Relaxed structures: Fm-3m Ca(111) on Im-3m W(110)

8 cells of Ca(111) on 15 of W(110), with [12-3] along [3-35]; the film is strained by +0.5% and −1.5% in the plane and +0.2% along its normal. The learned potential PET-MAD placed the film on the substrate, for up to three pairs of terminations. DFT then relaxed up to 6 Å on each side of the interface, with the rest of the substrate held and the rest of the film rigid, and the same atoms of each slab alone.

The interface (Ca32W90), relaxed in r2SCAN+rVV10:
122
Lattice="-0.9119 10.3168 0 -10.0307 -2.5792 0 0 0 38.4" pbc="T T F"
W -9.118 -1.287 7.486
W -6.382 -1.287 7.486
W -10.03 1.292 7.486
W -7.294 1.292 7.486
W -4.559 1.292 7.486
W -1.823 1.292 7.486
W -8.206 3.872 7.486
W -5.47 3.872 7.486
W -2.735 3.872 7.486
W -9.118 6.451 7.486
W -6.382 6.451 7.486
W -3.647 6.451 7.486
W -0.911 6.451 7.486
W -4.559 9.03 7.486
W -1.823 9.03 7.486
W -10.03 -2.578 9.637
W -8.206 0.001 9.637
W -5.47 0.001 9.637
W -2.734 0.001 9.637
W -9.118 2.58 9.637
W -6.382 2.58 9.637
W -3.646 2.58 9.637
W -0.911 2.58 9.637
W -10.03 5.16 9.637
W -7.294 5.16 9.637
W -4.558 5.16 9.637
W -1.823 5.16 9.637
W -8.206 7.739 9.637
W -5.47 7.739 9.637
W -2.734 7.739 9.637
W -9.119 -1.29 11.865
W -6.383 -1.29 11.865
W -10.031 1.29 11.865
W -7.295 1.29 11.865
W -4.559 1.29 11.865
W -1.824 1.29 11.865
W -8.207 3.869 11.865
W -5.471 3.869 11.865
W -2.736 3.869 11.865
W -9.119 6.448 11.865
W -6.383 6.448 11.865
W -3.647 6.448 11.865
W -0.912 6.448 11.865
W -4.559 9.027 11.865
W -1.824 9.027 11.865
W -8.207 -0.004 14.104
W -5.476 -0.006 14.092
W -2.736 -0.003 14.096
W -9.12 2.584 14.106
W -6.386 2.579 14.097
W -3.647 2.581 14.083
W -0.909 2.581 14.098
W -10.029 5.162 14.114
W -7.301 5.162 14.109
W -4.559 5.161 14.098
W -1.819 5.165 14.098
W -10.938 7.734 14.109
W -8.211 7.733 14.112
W -5.476 7.735 14.104
W -2.731 7.738 14.106
W -6.387 -1.295 16.343
W -10.022 1.289 16.336
W -7.307 1.293 16.33
W -4.562 1.286 16.3
W -1.808 1.279 16.317
W -5.487 3.881 16.319
W -2.732 3.875 16.309
W -3.652 6.455 16.337
W -4.552 9.017 16.33
W -9.116 -1.296 16.352
W -8.213 3.875 16.353
W -9.119 6.447 16.37
W -6.39 6.448 16.352
W -0.91 6.452 16.353
W -1.816 9.024 16.354
W -3.658 2.567 18.418
W -2.716 0.017 18.501
W -5.423 0.069 18.466
W -0.934 2.546 18.512
W -6.375 2.601 18.506
W -4.579 5.131 18.517
W -1.877 5.083 18.494
W -10.023 -2.575 18.591
W -8.172 0.035 18.555
W -9.154 2.543 18.564
W -10.057 5.122 18.584
W -7.293 5.168 18.59
W -2.754 7.698 18.568
W -8.168 7.793 18.572
W -5.446 7.787 18.55
Ca -5.954 -0.634 21.283
Ca -9.729 -0.239 21.318
Ca -3.605 2.703 21.29
Ca -7.551 3.052 21.308
Ca -1.286 5.972 21.287
Ca -5.266 6.247 21.311
Ca -9.097 6.529 21.293
Ca -2.883 9.409 21.318
Ca -7.82 -1.601 24.615
Ca -1.669 1.305 24.602
Ca -5.542 1.625 24.58
Ca -9.418 1.948 24.611
Ca -3.262 4.848 24.589
Ca -7.141 5.174 24.61
Ca -0.98 8.072 24.62
Ca -4.858 8.398 24.608
Ca -3.677 0.306 27.843
Ca -7.553 0.628 27.843
Ca -1.398 3.53 27.843
Ca -5.273 3.852 27.843
Ca -9.149 4.175 27.843
Ca -2.993 7.076 27.843
Ca -6.869 7.399 27.843
Ca -10.744 7.721 27.843
Ca -5.694 -0.678 30.968
Ca -9.569 -0.356 30.968
Ca -3.414 2.546 30.968
Ca -7.289 2.868 30.968
Ca -1.134 5.769 30.968
Ca -5.01 6.092 30.968
Ca -8.885 6.414 30.968
Ca -2.73 9.316 30.968

The strained slab of Fm-3m Ca(111) alone (Ca32), relaxed in r2SCAN+rVV10:
32
Lattice="-0.9119 10.3168 0 -10.0307 -2.5792 0 0 0 23.04" pbc="T T F"
Ca -5.825 -0.604 6.801
Ca -9.698 -0.281 6.795
Ca -3.541 2.623 6.797
Ca -7.415 2.945 6.797
Ca -1.26 5.847 6.794
Ca -5.138 6.169 6.799
Ca -9.017 6.486 6.798
Ca -2.861 9.393 6.801
Ca -7.807 -1.611 9.925
Ca -1.65 1.292 9.925
Ca -5.524 1.614 9.925
Ca -9.402 1.936 9.922
Ca -3.247 4.837 9.923
Ca -7.125 5.16 9.926
Ca -0.97 8.059 9.927
Ca -4.844 8.384 9.928
Ca -3.653 0.287 13.12
Ca -7.528 0.61 13.12
Ca -1.373 3.511 13.12
Ca -5.249 3.834 13.12
Ca -9.124 4.156 13.12
Ca -2.969 7.058 13.12
Ca -6.845 7.38 13.12
Ca -10.72 7.703 13.12
Ca -5.669 -0.697 16.246
Ca -9.545 -0.374 16.246
Ca -3.389 2.527 16.246
Ca -7.265 2.85 16.246
Ca -1.11 5.751 16.246
Ca -4.985 6.074 16.246
Ca -8.861 6.396 16.246
Ca -2.705 9.298 16.246
